Relaxed structures from a DFT study of a Ga vacancy near the interface of Al2O3 on GaN(0001)

They can include metastable forms and reference structures, such as a clean host or a free molecule. Learned potentials proposed many of the starting structures, and made any amorphous part.

A periodic cell (Al104Ga149H8N150O158, charge +2, net moment 1 μB), relaxed in HSE06:
569
Lattice="11.037 11.47 0 -11.92 11.47 0 -0.3313 -0.3754 23.6772" pbc="T T T"
N -3.633 5.49 0.044
N 0.776 10.093 0.042
N 0.353 21.585 0.039
N 2.483 3.979 0.06
N -0.549 4.777 0.126
N 8.274 13.913 0.129
N -3.209 13.958 0.108
N 2.064 15.467 0.066
N -1.028 16.285 0.105
N 0.307 1.688 0.195
N 4.587 6.225 0.212
N -4.536 8.556 0.151
N -7.588 9.366 0.18
N 3.897 9.357 0.203
N -5.398 11.65 0.231
N -0.135 13.18 0.194
N 4.296 17.726 0.16
N 1.235 18.536 0.25
N 1.613 7.077 0.26
N -1.468 7.836 0.296
N -2.334 10.894 0.269
N 9.148 10.884 0.302
N 6.094 11.564 0.266
N -1.845 19.354 0.304
N 6.985 8.331 0.46
Ga -8.932 10.637 0.743
Ga 2.53 10.62 0.747
Ga -6.817 12.921 0.671
Ga 4.71 12.926 0.68
Ga -9.794 13.671 0.696
Ga 1.708 13.657 0.702
Ga 6.895 15.206 0.683
Ga 3.864 15.93 0.745
Ga -1.026 3.013 0.779
Ga 4.256 4.494 0.751
Ga 1.207 5.247 0.784
Ga -1.917 6.003 0.803
Ga -4.934 6.747 0.768
Ga 3.439 7.551 0.799
Ga 0.303 8.365 0.841
Ga -5.825 9.823 0.825
Ga -0.523 11.342 0.793
Ga -1.458 14.49 0.788
Ga -4.711 14.905 0.789
Ga 0.806 16.712 0.79
Ga 3.049 19.041 0.816
Ga -0.039 19.881 0.845
Ga -0.957 22.828 0.812
Ga -2.816 9.081 0.885
Ga 5.618 9.772 0.92
Ga -3.627 12.161 0.852
Ga 7.839 12.195 0.87
Ga 8.745 9.125 0.97
Ga -2.06 17.625 0.959
N -4.842 18.544 1.141
N 6.667 6.982 2.503
N 2.116 2.223 2.669
N -0.982 2.987 2.727
N 4.313 4.509 2.714
N 1.222 5.279 2.733
N -4.956 6.799 2.728
N 3.415 7.607 2.748
N -8.932 10.641 2.705
N 2.525 10.641 2.712
N -0.539 11.391 2.734
N 10.967 11.402 2.748
N -6.734 12.935 2.657
N 4.733 12.93 2.667
N 1.66 13.685 2.671
N -1.425 14.466 2.724
N -4.528 15.248 2.657
N 6.944 15.212 2.678
N 3.855 15.972 2.706
N 0.778 16.747 2.73
N -1.876 6.029 2.753
N 0.335 8.348 2.774
N -2.769 9.11 2.806
N -5.835 9.87 2.759
N 5.629 9.9 2.824
N -3.64 12.192 2.771
N 7.843 12.18 2.793
N -2.272 17.521 2.803
N 2.995 19.045 2.751
N -0.076 19.823 2.773
N 8.77 9.147 2.864
Ga 4.753 6.324 3.223
Ga -8.494 12.426 3.347
Ga 2.982 12.419 3.349
Ga 5.19 14.702 3.337
Ga -4.075 17.034 3.311
Ga 0.359 1.73 3.367
Ga 2.539 4.003 3.359
Ga -0.541 4.769 3.385
Ga -3.645 5.512 3.364
Ga 1.657 7.06 3.389
Ga -1.434 7.816 3.395
Ga -4.53 8.577 3.408
Ga 6.987 8.698 3.447
Ga -7.61 9.369 3.375
Ga 3.841 9.382 3.397
Ga 0.782 10.125 3.406
Ga -2.305 10.894 3.404
Ga 9.202 10.949 3.436
Ga -5.421 11.665 3.371
Ga 6.057 11.704 3.396
Ga -0.087 13.17 3.364
Ga -3.181 13.965 3.391
Ga 8.28 13.98 3.379
Ga -6.315 14.705 3.353
Ga 2.109 15.454 3.363
Ga -0.949 16.211 3.431
Ga 4.32 17.751 3.36
Ga 1.242 18.526 3.401
Ga 0.366 21.613 3.416
Ga -1.829 19.339 3.46
N 4.798 6.325 5.21
N 0.353 1.714 5.319
N -2.739 2.489 5.33
N 2.546 4.006 5.311
N -0.536 4.765 5.337
N -3.633 5.529 5.313
N 1.667 7.056 5.335
N -1.42 7.821 5.342
N -4.516 8.598 5.348
N -7.612 9.367 5.322
N 3.862 9.379 5.335
N 0.778 10.12 5.347
N -2.3 10.897 5.346
N -5.403 11.665 5.313
N 6.078 11.677 5.335
N -8.493 12.422 5.299
N 2.978 12.42 5.305
N -0.099 13.174 5.316
N -3.183 13.961 5.325
N -6.27 14.71 5.286
N 5.197 14.707 5.295
N 2.093 15.465 5.317
N -4.078 17.021 5.251
N 4.316 17.768 5.31
N 1.223 18.522 5.342
N 6.977 8.617 5.356
N 9.193 10.911 5.369
N -0.977 16.23 5.356
N -1.848 19.3 5.374
N 0.347 21.592 5.35
Ga 4.323 4.54 5.889
Ga 6.53 6.823 5.94
Ga 3.442 7.578 5.924
Ga -4.514 15.236 5.939
Ga 3.872 15.98 5.932
Ga -0.076 -0.059 6.007
Ga 2.11 2.224 5.973
Ga -0.97 2.983 5.981
Ga -4.077 3.752 5.958
Ga 1.223 5.277 5.985
Ga -1.871 6.035 5.969
Ga -4.949 6.804 5.956
Ga -8.04 7.576 5.956
Ga 0.344 8.332 5.989
Ga -2.737 9.102 5.979
Ga 8.756 9.125 6.001
Ga -5.844 9.879 5.964
Ga 5.626 9.897 5.971
Ga -8.927 10.643 5.978
Ga 2.534 10.645 5.986
Ga -0.534 11.395 6.001
Ga -3.637 12.16 5.969
Ga 7.848 12.179 5.981
Ga -6.732 12.929 5.95
Ga 4.737 12.936 5.963
Ga 1.66 13.681 5.981
Ga -1.408 14.438 5.993
Ga 0.792 16.743 6.004
Ga -2.312 17.51 5.967
Ga -0.078 19.809 6.009
N 4.319 4.537 7.835
N 2.101 2.215 7.928
N -0.961 2.966 7.937
N -4.069 3.749 7.905
N -1.873 6.03 7.916
N -4.939 6.821 7.898
N 6.543 6.829 7.874
N -8.049 7.579 7.901
N 3.433 7.582 7.877
N 0.348 8.322 7.941
N -2.716 9.101 7.926
N 8.768 9.107 7.935
N -5.846 9.892 7.907
N 5.634 9.894 7.907
N -8.942 10.636 7.92
N 2.528 10.64 7.929
N -3.631 12.15 7.915
N 7.856 12.156 7.923
N -6.742 12.934 7.888
N 4.729 12.93 7.904
N 1.652 13.676 7.937
N -1.399 14.429 7.941
N -4.504 15.232 7.879
N 3.869 15.986 7.873
N -2.317 17.502 7.907
N -0.088 19.793 7.949
N -0.068 -0.083 7.952
N 1.217 5.272 7.951
N -0.519 11.383 7.953
N 0.776 16.738 7.964
Ga -2.741 2.471 8.548
Ga 2.577 3.998 8.525
Ga -6.709 6.303 8.494
Ga 4.771 6.317 8.481
Ga -4.501 8.623 8.519
Ga 6.978 8.631 8.517
Ga -7.613 9.369 8.541
Ga 3.862 9.374 8.534
Ga -3.185 13.935 8.528
Ga -6.289 14.723 8.484
Ga 5.193 14.712 8.516
Ga 2.13 15.45 8.549
Ga 0.348 1.687 8.622
Ga -0.573 4.76 8.579
Ga -3.635 5.534 8.563
Ga 1.682 7.065 8.567
Ga -1.413 7.796 8.585
Ga -10.684 10.097 8.618
Ga 0.788 10.09 8.621
Ga -2.286 10.887 8.586
Ga 9.199 10.9 8.587
Ga -5.412 11.682 8.561
Ga 6.074 11.686 8.556
Ga -8.496 12.411 8.572
Ga 2.978 12.409 8.595
Ga -0.09 13.142 8.64
Ga -1.017 16.227 8.576
Ga -4.081 17.015 8.553
Ga 1.241 18.534 8.581
Ga -1.851 19.27 8.585
N -6.695 6.314 10.416
N 4.786 6.334 10.4
N -4.49 8.669 10.45
N 6.993 8.677 10.444
N -6.292 14.734 10.409
N 5.19 14.723 10.442
N -2.736 2.47 10.481
N 2.607 3.988 10.486
N -3.662 5.532 10.524
N -1.409 7.757 10.536
N -7.625 9.372 10.479
N 3.856 9.389 10.472
N -2.263 10.891 10.534
N 9.223 10.898 10.529
N -5.441 11.725 10.511
N 6.061 11.725 10.495
N -8.524 12.396 10.52
N 2.957 12.402 10.55
N -3.18 13.936 10.456
N 2.158 15.444 10.505
N -1.046 16.222 10.545
N -4.11 17.016 10.507
N -1.848 19.232 10.534
N 0.34 1.646 10.608
N -0.598 4.752 10.551
N 1.705 7.035 10.553
N -10.676 10.027 10.576
N 0.803 10.022 10.585
N -0.093 13.107 10.636
N 1.259 18.504 10.556
Ga 1.228 5.221 11
Ga -4.53 15.199 11.024
Ga 0.784 16.691 10.991
Ga -1.002 2.94 11.145
Ga -4.089 3.722 11.071
Ga 4.381 4.57 11.056
Ga -4.963 6.869 11.065
Ga 6.512 6.885 11.07
Ga -7.985 7.583 11.088
Ga 3.495 7.603 11.074
Ga -2.705 9.109 11.096
Ga 8.779 9.123 11.087
Ga -5.848 9.921 11.064
Ga 5.635 9.936 11.056
Ga -1.447 14.403 11.129
Ga 3.934 16.023 11.077
Ga 2.12 2.22 11.16
Ga 0.34 8.235 11.249
Ga -8.938 10.615 11.198
Ga 2.539 10.618 11.22
Ga -3.642 12.156 11.159
Ga 7.847 12.156 11.174
Ga -6.789 13.004 11.156
Ga 4.719 12.981 11.162
Ga 1.682 13.688 11.223
Ga -0.098 19.714 11.245
Ga -1.94 6.024 11.274
Ga -11.983 11.285 11.293
Ga -0.509 11.267 11.312
Ga -2.387 17.5 11.256
H 7.899 12.13 12.715
H -3.598 12.153 12.7
O 1.093 5.013 12.831
O -4.889 7.361 12.834
O 6.589 7.419 12.83
O -4.609 14.829 12.837
O 0.672 16.505 12.819
O -7.594 7.468 12.888
O 3.907 7.549 12.872
O -2.405 8.945 12.923
O -6.152 9.956 12.879
O 5.344 10.046 12.869
O -7.194 13.456 12.921
O 6.87 14.82 12.893
O 4.302 16.187 12.934
O -7.123 16.28 12.898
O -2.828 20.453 12.918
O 1.826 2.422 12.993
O 4.418 13.295 12.961
O -1.075 2.999 13.087
O -2.435 6.122 13.139
O -0.244 10.684 13.109
O -8.917 10.819 13.079
O 2.556 10.838 13.108
O 1.404 13.945 13.072
O -1.527 14.469 13.059
O -2.889 17.624 13.112
O -0.679 22.202 13.094
O 0.222 7.83 13.15
O -0.199 19.336 13.154
Al -3.767 19.164 13.647
Al -3.335 7.655 13.665
Al -6.312 14.786 13.709
Al 0.538 3.56 13.774
Al -6.18 8.342 13.803
Al 5.305 8.441 13.798
Al 5.153 14.716 13.76
Al 0.056 15.072 13.771
Al -2.746 2.893 13.892
Al 4.068 6.112 13.884
Al 0.849 6.367 13.93
Al -7.324 10.835 13.941
Al 4.183 10.977 13.928
Al -3.206 14.342 13.855
Al 3.587 17.503 13.92
Al 0.413 17.856 13.914
Al -0.907 9.172 14.073
Al -1.334 20.695 14.058
Al 1.138 11.07 14.336
Al -10.341 11.152 14.303
Al -9.017 13.826 14.414
Al 2.342 13.854 14.594
O 2.462 6.196 14.717
O -3.243 12.781 14.744
O 6.993 8.635 14.847
O 8.215 12.804 14.787
O -0.726 16.7 14.778
O 1.985 17.653 14.769
O -0.265 5.25 14.857
Al -2.125 5.728 14.916
O -4.522 8.597 14.852
O -7.785 15.034 14.941
Al -2.571 17.207 14.874
O -7.238 9.375 14.977
O 4.284 9.475 14.966
O -6.385 11.913 14.968
O 3.653 15.017 15.022
O -6.391 6.824 15.058
O 5.085 6.899 15.066
O -1.86 7.612 15.111
O 5.105 11.95 15.071
O -2.946 15.49 15.125
O -2.252 19.095 15.083
O 0.438 0.787 15.208
O -2.517 4.024 15.18
O 0.698 9.545 15.244
O -2.042 10.219 15.211
O 9.471 10.268 15.23
O -8.86 12.192 15.181
O -0.004 12.209 15.199
O -5.238 14.408 15.16
O 0.279 21.108 15.228
O 1.424 3.121 15.302
O 2.608 12.202 15.253
O 6.193 14.439 15.261
Al -1.763 11.936 15.36
Al 9.726 12 15.392
O 0.844 14.616 15.39
Al -4.893 12.613 15.552
Al 6.594 12.646 15.64
O -4.381 17.414 15.648
O -3.938 5.943 15.705
Al -3.528 9.625 15.925
Al 7.994 9.641 15.935
Al -4.99 7.308 16.13
Al 6.526 7.336 16.107
Al -4.458 15.669 16.208
Al -4.018 4.221 16.296
Al 2.492 6.523 16.452
O -4.235 11.079 16.533
Al -7.419 12.291 16.46
Al 4.073 12.3 16.54
Al 1.974 17.928 16.521
Al 0.663 2.047 16.619
Al 4.127 9.182 16.65
O 7.269 11.069 16.582
Al -7.653 15.404 16.649
Al -0.57 16.445 16.561
Al -0.099 5.178 16.655
Al -7.43 9.129 16.664
Al 0.165 13.385 16.659
Al 3.912 15.4 16.747
O -1.124 1.549 16.824
O 0.777 6.696 16.789
O 2.683 8.215 16.841
O -8.927 8.195 16.859
Al 0.955 8.889 16.878
O -1.595 12.85 16.852
O -2.154 17.261 16.895
O 0.316 17.855 16.933
Al 0.541 20.604 16.882
O -1.713 5.842 16.996
Al -1.908 7.617 17.026
Al -2.271 19.055 16.975
O -3.545 8.284 17.095
O -3.906 19.74 17.069
O -5.783 12.892 17.162
O -6.048 15.952 17.222
O 5.729 12.881 17.269
O -8.119 13.815 17.253
O 3.373 13.814 17.319
O 3.18 5.188 17.37
O -6.182 8.024 17.355
O 5.389 8.085 17.364
O -7.523 10.738 17.441
O 5.477 15.974 17.394
O 2.794 16.658 17.435
O -1.134 20.342 17.432
O 0.151 3.665 17.497
O -0.751 8.883 17.457
O 4.023 10.742 17.509
O -0.512 14.978 17.532
O -3.42 15.255 17.706
O -2.969 3.821 17.781
Al -1.985 2.422 18.047
Al -4.792 11.822 18.046
Al -2.363 13.897 18.006
Al 6.694 11.753 18.111
O -10.407 12.902 18.145
O 1.054 12.84 18.152
O 1.54 9.769 18.473
O -9.94 9.867 18.478
Al -2.819 16.802 18.559
Al -2.423 5.357 18.715
O -3.448 12.638 18.744
O 8.058 12.584 18.765
Al -8.687 13.766 18.917
O -1.81 7.217 19.046
Al 2.837 13.762 19.001
Al -6.102 16.091 18.983
O -2.231 18.62 18.958
Al -6.431 7.667 19.073
Al 5.098 7.668 19.062
Al -1.22 9.283 19.137
Al -1.65 20.782 19.092
O -5.594 10.79 19.231
Al 1.086 11.382 19.194
Al -10.407 11.458 19.205
Al 5.435 16.097 19.216
O 4.658 5.993 19.326
Al -7.411 10.644 19.34
O 5.936 10.71 19.324
O -0.644 11 19.328
O -1.1 22.502 19.267
Al 0.31 3.487 19.364
O 2.146 3.673 19.382
Al 2.934 5.313 19.384
O -7.76 8.805 19.424
O -2.81 10.118 19.401
Al 4.101 10.617 19.397
Al -0.161 14.898 19.393
O 1.66 15.125 19.383
Al 2.469 16.771 19.378
O 4.187 17.473 19.449
O -0.934 2.213 19.486
O -0.787 4.958 19.464
O 1.649 6.617 19.453
O 3.767 8.775 19.485
O 8.684 10.052 19.512
O -1.405 13.649 19.521
O -1.269 16.382 19.501
O -4.447 16.691 19.479
O 1.208 18.1 19.473
O 2.949 12.033 19.614
O -8.542 12.07 19.597
O -7.101 14.767 19.639
Al 1.473 19.909 19.643
O -3.955 5.188 19.72
Al 1.941 8.417 19.672
Al -2.086 11.945 19.675
Al 9.418 11.975 19.723
O 4.339 14.737 19.693
Al -0.655 18.117 19.787
Al -0.227 6.66 19.855
O -5.012 8.1 19.946
Al -4.395 9.69 19.87
O 6.515 7.982 20.02
Al 7.107 9.587 19.982
O 0.102 8.482 20.118
O -0.364 19.964 20.066
O 1.136 11.149 21.137
O -10.37 11.195 21.126
Al -4.344 16.584 21.223
O 0.531 3.632 21.301
O 3.121 5.107 21.274
O -7.526 10.617 21.315
O -5.219 13.568 21.329
O 0.048 15.073 21.336
O 2.578 16.593 21.307
O 3.978 10.604 21.351
O -2.639 12.107 21.42
O 8.844 12.066 21.441
O 6.266 13.532 21.356
O 2.038 8.619 21.492
O -9.47 8.651 21.466
O 2.933 13.733 21.547
O -8.495 13.757 21.546
Al -6.703 14.437 21.491
O 5.348 16.225 21.541
O -1.155 17.794 21.547
O -2.538 3.832 21.596
O -0.731 6.301 21.58
O -4.273 9.761 21.642
Al 4.779 14.396 21.561
O -3.059 15.384 21.603
O -6.031 16.262 21.649
Al -3.893 5.12 21.658
O -3.491 6.913 21.735
O -6.676 7.636 21.747
Al -8.767 11.93 21.652
Al 2.707 11.9 21.674
Al 2.238 3.648 21.843
O 4.848 7.609 21.84
O -1.476 9.251 21.752
Al 0.467 9.566 21.771
O 7.248 9.57 21.789
Al 1.769 15.096 21.844
O -1.89 20.696 21.79
Al 0.024 21.065 21.767
Al -0.889 4.5 21.919
Al -4.873 8.066 21.889
Al -3.618 13.595 21.884
Al 7.872 13.592 21.926
Al -1.356 16.01 21.859
O -3.917 18.2 21.882
Al 6.612 7.897 22.02
Al -7.837 8.999 21.997
Al 3.664 8.98 22.023
Al 4.02 17.354 21.969
Al 4.482 5.861 22.129
Al -1.882 7.517 22.148
Al -2.736 10.465 22.123
Al 8.758 10.433 22.159
Al -2.297 18.973 22.156
H -0.042 1.298 22.854
H 1.296 6.734 22.92
H -5.693 11.233 22.889
H 5.776 11.155 22.924
H -0.484 12.786 22.852
H 0.908 18.196 22.909
N -8.856 11.984 23.638
N 2.636 11.974 23.657
N -6.704 14.33 23.651
N 4.803 14.311 23.656
